Relaxed structures: CuAu(101) on MoN(10−10) (δ-MoN structure)

The metal film is strained to fit the substrate, and the learned potential PET-MAD placed it. DFT then relaxed the substrate's upper half and the film's two nearest planes, with the rest of the film rigid.

The strained film alone (28 Au and 28 Cu atoms), relaxed in r2SCAN+rVV10:
56
Lattice="0 5.6299 0 -17.1703 0 0 0 0 28.26" pbc="T T F"
Au -9.019 3.807 16.021
Au -16.384 1.613 16.107
Au -6.555 2.286 16.14
Au -13.926 3.211 16.133
Au -4.142 4.013 16.108
Au -11.518 4.952 16.104
Au -1.659 5.602 16.113
Cu -13.994 0.498 16.196
Cu -4.091 1.323 16.191
Cu -11.452 2.192 16.212
Cu -1.736 2.882 16.194
Cu -16.38 4.56 16.203
Cu -6.723 5.258 16.195
Cu -9.058 0.882 16.253
Au -5.059 5.62 18.24
Cu -0.128 0.381 18.254
Au -12.412 0.815 18.269
Cu -7.537 1.136 18.259
Au -2.565 1.551 18.294
Cu -14.882 1.996 18.268
Au -9.916 2.313 18.296
Cu -5.018 2.781 18.26
Au -0.148 3.196 18.266
Cu -12.377 3.635 18.262
Au -7.435 3.937 18.321
Cu -2.624 4.398 18.259
Au -14.834 4.786 18.298
Cu -9.94 5.212 18.255
Cu -3.519 0.332 20.4
Au -15.783 0.734 20.4
Cu -10.877 1.136 20.4
Au -5.972 1.539 20.4
Cu -1.066 1.941 20.4
Au -13.33 2.343 20.4
Cu -8.425 2.745 20.4
Au -3.519 3.147 20.4
Cu -15.783 3.549 20.4
Au -10.877 3.951 20.4
Cu -5.972 4.354 20.4
Au -1.066 4.756 20.4
Cu -13.33 5.158 20.4
Au -8.425 5.56 20.4
Cu -6.937 0.306 22.616
Au -2.031 0.708 22.616
Cu -14.295 1.11 22.616
Au -9.39 1.512 22.616
Cu -4.484 1.914 22.616
Au -16.748 2.316 22.616
Cu -11.842 2.719 22.616
Au -6.937 3.121 22.616
Cu -2.031 3.523 22.616
Au -14.295 3.925 22.616
Cu -9.39 4.327 22.616
Au -4.484 4.729 22.616
Cu -16.748 5.131 22.616
Au -11.843 5.534 22.616

The substrate's slab alone (48 Mo and 48 N atoms), relaxed in r2SCAN+rVV10:
96
Lattice="0 5.6299 0 -17.1703 0 0 0 0 28.26" pbc="T T F"
N -12.871 4.196 5.5
N -7.148 4.196 5.5
N -1.424 4.196 5.5
N -12.868 1.383 5.604
N -7.145 1.383 5.604
N -1.422 1.383 5.604
N -15.734 4.186 5.59
N -10.011 4.186 5.59
N -4.287 4.186 5.59
Mo -14.259 2.825 6.243
Mo -8.536 2.825 6.243
Mo -2.812 2.825 6.243
Mo -14.262 5.578 6.24
Mo -11.475 5.572 6.238
Mo -8.539 5.578 6.24
Mo -5.752 5.572 6.238
Mo -2.816 5.578 6.24
Mo -0.028 5.572 6.238
Mo -11.485 2.823 6.262
Mo -5.762 2.823 6.262
Mo -0.038 2.823 6.262
N -15.735 1.391 6.772
N -10.011 1.391 6.772
N -4.288 1.391 6.772
N -14.295 4.162 7.829
N -11.451 4.248 7.83
N -8.572 4.162 7.829
N -5.728 4.248 7.83
N -2.849 4.162 7.829
N -0.004 4.248 7.83
Mo -15.682 0.009 8.526
Mo -9.959 0.009 8.526
Mo -4.236 0.009 8.526
Mo -15.781 2.783 8.55
Mo -10.057 2.783 8.55
Mo -4.334 2.783 8.55
Mo -12.94 0.021 8.553
Mo -7.216 0.021 8.553
Mo -1.493 0.021 8.553
Mo -12.822 2.792 8.59
Mo -7.099 2.792 8.59
Mo -1.375 2.792 8.59
N -11.447 1.276 9.42
N -5.723 1.276 9.42
N 0 1.276 9.42
N -14.309 1.454 9.421
N -8.585 1.454 9.421
N -2.862 1.454 9.421
N -15.732 4.232 10.232
N -10.008 4.232 10.232
N -4.285 4.232 10.232
N -12.877 4.236 10.268
N -7.153 4.236 10.268
N -1.43 4.236 10.268
Mo -17.154 2.804 11.071
Mo -14.317 2.832 11.129
Mo -11.431 2.804 11.071
Mo -8.594 2.832 11.129
Mo -5.707 2.804 11.071
Mo -2.87 2.832 11.129
Mo -17.16 5.573 11.134
Mo -11.436 5.573 11.134
Mo -5.713 5.573 11.134
Mo -14.316 5.6 11.152
Mo -8.592 5.6 11.152
Mo -2.869 5.6 11.152
N -15.746 1.405 11.845
N -12.869 1.405 11.837
N -10.023 1.405 11.845
N -7.145 1.405 11.837
N -4.3 1.405 11.845
N -1.422 1.405 11.837
N -14.307 4.235 12.911
N -8.583 4.235 12.911
N -2.86 4.235 12.911
Mo -15.783 0.042 13.436
Mo -12.833 0.046 13.434
Mo -10.06 0.042 13.436
Mo -7.109 0.046 13.434
Mo -4.337 0.042 13.436
Mo -1.386 0.046 13.434
Mo -15.778 2.795 13.42
Mo -12.838 2.79 13.409
Mo -10.054 2.795 13.42
Mo -7.115 2.79 13.409
Mo -4.331 2.795 13.42
Mo -1.391 2.79 13.409
N -14.305 1.447 14.081
N -8.582 1.447 14.081
N -2.858 1.447 14.081
N -11.448 4.228 14.061
N -5.724 4.228 14.061
N -0.001 4.228 14.061
N -11.448 1.417 14.175
N -5.724 1.417 14.175
N -0.001 1.417 14.175

The strained film alone (28 Au and 28 Cu atoms), relaxed in r2SCAN+rVV10:
56
Lattice="0 5.6299 0 -17.1703 0 0 0 0 28.26" pbc="T T F"
Au -8.259 0.408 16.541
Au -15.618 1.212 16.541
Au -5.807 2.016 16.541
Au -13.165 2.821 16.541
Au -3.354 3.625 16.541
Au -10.712 4.429 16.541
Au -0.901 5.233 16.541
Cu -13.195 0.109 16.608
Cu -3.383 0.913 16.608
Cu -10.742 1.718 16.608
Cu -0.931 2.522 16.608
Cu -8.289 3.326 16.608
Cu -15.648 4.13 16.608
Cu -5.836 4.935 16.608
Cu -16.559 0.003 18.68
Au -11.64 0.399 18.699
Cu -6.748 0.807 18.68
Au -1.828 1.204 18.699
Cu -14.106 1.612 18.68
Au -9.187 2.008 18.699
Cu -4.295 2.416 18.68
Au -16.546 2.812 18.699
Cu -11.653 3.22 18.68
Au -6.734 3.616 18.699
Cu -1.842 4.024 18.68
Au -14.093 4.421 18.699
Cu -9.2 4.829 18.68
Au -4.281 5.225 18.699
Cu -2.794 0 20.819
Au -15.059 0.402 20.819
Cu -10.153 0.804 20.819
Au -5.247 1.206 20.819
Cu -0.341 1.608 20.819
Au -12.606 2.01 20.819
Cu -7.7 2.412 20.819
Au -2.794 2.814 20.819
Cu -15.059 3.217 20.819
Au -10.153 3.619 20.819
Cu -5.247 4.021 20.819
Au -0.341 4.423 20.819
Cu -12.606 4.825 20.819
Au -7.7 5.227 20.819
Au -1.306 0.375 23.035
Cu -13.571 0.777 23.035
Au -8.665 1.18 23.035
Cu -3.759 1.582 23.035
Au -16.024 1.984 23.035
Cu -11.118 2.386 23.035
Au -6.212 2.788 23.035
Cu -1.306 3.19 23.035
Au -13.571 3.592 23.035
Cu -8.665 3.994 23.035
Au -3.759 4.397 23.035
Cu -16.024 4.799 23.035
Au -11.118 5.201 23.035
Cu -6.212 5.603 23.035
